Relaxed crystal structures

In3SeCl7 (P3m1), relaxed in HSE06+D3:
{"group": "P3m1", "cell": {"a": 7.447, "c": 5.924}, "sites": [["In", "3d", 0.1597, 0.8403, 0], ["Se", "1a", 0, 0, 0.2666], ["Cl", "1b", "1/3", "2/3", 0.7514], ["Cl", "3d", 0.494, 0.506, 0.2207], ["Cl", "3d", 0.8372, 0.1628, 0.7479]]}

In2Se3 (R3m), relaxed in HSE06+D3:
{"group": "R3m", "cell": {"a": 4.002, "c": 28.225}, "sites": [["Se", "3a", 0, 0, 0], ["In", "3a", 0, 0, 0.7089], ["Se", "3a", 0, 0, 0.7979], ["In", "3a", 0, 0, 0.5218], ["Se", "3a", 0, 0, 0.2355]]}

InSe (R3m), relaxed in HSE06+D3:
{"group": "R3m", "cell": {"a": 3.983, "c": 24.551}, "sites": [["In", "3a", 0, 0, 0], ["In", "3a", 0, 0, 0.1125], ["Se", "3a", 0, 0, 0.8305], ["Se", "3a", 0, 0, 0.6153]]}

In3Se3Cl (P3m1), relaxed in HSE06+D3:
{"group": "P3m1", "cell": {"a": 4.019, "c": 13.553}, "sites": [["Se", "1a", 0, 0, 0], ["In", "1b", "1/3", "2/3", 0.0859], ["Se", "1b", "1/3", "2/3", 0.2726], ["In", "1c", "2/3", "1/3", 0.3892], ["Se", "1a", 0, 0, 0.4896], ["In", "1b", "1/3", "2/3", 0.6822], ["Cl", "1c", "2/3", "1/3", 0.8052]]}

In4Se5 (P3m1), relaxed in HSE06+D3:
{"group": "P3m1", "cell": {"a": 3.97, "c": 17.417}, "sites": [["Se", "1a", 0, 0, 0], ["In", "1b", "1/3", "2/3", 0.0741], ["Se", "1c", "2/3", "1/3", 0.1791], ["In", "1a", 0, 0, 0.2817], ["Se", "1c", "2/3", "1/3", 0.4515], ["In", "1a", 0, 0, 0.5239], ["Se", "1a", 0, 0, 0.6668], ["In", "1b", "1/3", "2/3", 0.7626], ["Se", "1c", "2/3", "1/3", 0.8379]]}

InSeCl (Pmn21), relaxed in r2SCAN+rVV10:
{"group": "Pmn2_1", "cell": {"a": 4.063, "b": 7.608, "c": 5.722}, "sites": [["In", "2a", 0, 0.1315, 0], ["Se", "2a", 0, 0.8287, 0.7827], ["Cl", "2a", 0, 0.3644, 0.7292]]}

InSeCl (Cm), relaxed in HSE06+D3:
{"group": "Cm", "cell": {"a": 6.832, "b": 11.243, "c": 6.468, "beta": 113.14}, "sites": [["In", "2a", 0.015, 0, 0.006], ["In", "4b", -0.0274, 0.3333, 0.035], ["Cl", "2a", 0.7558, 0, 0.2583], ["Se", "4b", 0.7335, 0.3272, 0.2721], ["Se", "2a", 0.2553, 0, 0.7588], ["Cl", "4b", 0.2404, 0.343, 0.7647]]}

In3Se2Cl5 (P3), relaxed in HSE06+D3:
{"group": "P3", "cell": {"a": 10.029, "c": 5.929}, "sites": [["In", "3d", 0.2777, 0.8613, 0.0015], ["In", "3d", 0.7226, 0.1484, 0], ["Se", "1b", "1/3", "2/3", 0.2148], ["Se", "3d", 0.4799, 0.0908, 0.2393], ["Cl", "3d", 0.1855, 0.2269, 0.2138], ["Cl", "3d", 0.7897, 0.739, 0.7342], ["Cl", "3d", 0.5498, 0.9098, 0.7308], ["Cl", "1c", "2/3", "1/3", 0.7272]]}

In3Se2Cl5 (R3), relaxed in r2SCAN+rVV10:
{"group": "R3", "cell": {"a": 10.051, "c": 18.254}, "sites": [["In", "9b", 0.7223, 0.131, 0], ["In", "9b", 0.2815, 0.8404, 0.0012], ["Cl", "3a", 0, 0, 0.7385], ["Se", "9b", 0.5293, 0.9183, 0.0852], ["Cl", "9b", 0.7997, 0.7593, 0.0721], ["Cl", "9b", 0.1974, 0.2493, 0.916], ["Cl", "9b", 0.4757, 0.1124, 0.9191], ["Se", "3a", 0, 0, 0.2414]]}

In2Se3 (C2), relaxed in HSE06+D3:
{"group": "C2", "cell": {"a": 6.732, "b": 4.005, "c": 9.408, "beta": 102.85}, "sites": [["Se", "2a", 0, 0.07, 0], ["In", "4c", 0.3859, -0.0533, 0.2051], ["Se", "4c", 0.7733, -0.05, 0.3471]]}

InSeCl (Cm), relaxed in HSE06+D3:
{"group": "Cm", "cell": {"a": 6.824, "b": 11.25, "c": 5.887, "beta": 91.93}, "sites": [["In", "2a", 0.013, 0, 0.006], ["In", "4b", 0.9617, 0.3334, 0.0352], ["Cl", "2a", 0.6692, 0, 0.258], ["Se", "4b", 0.6411, 0.3279, 0.2755], ["Se", "2a", 0.3376, 0, 0.7544], ["Cl", "4b", 0.3189, 0.3422, 0.7646]]}
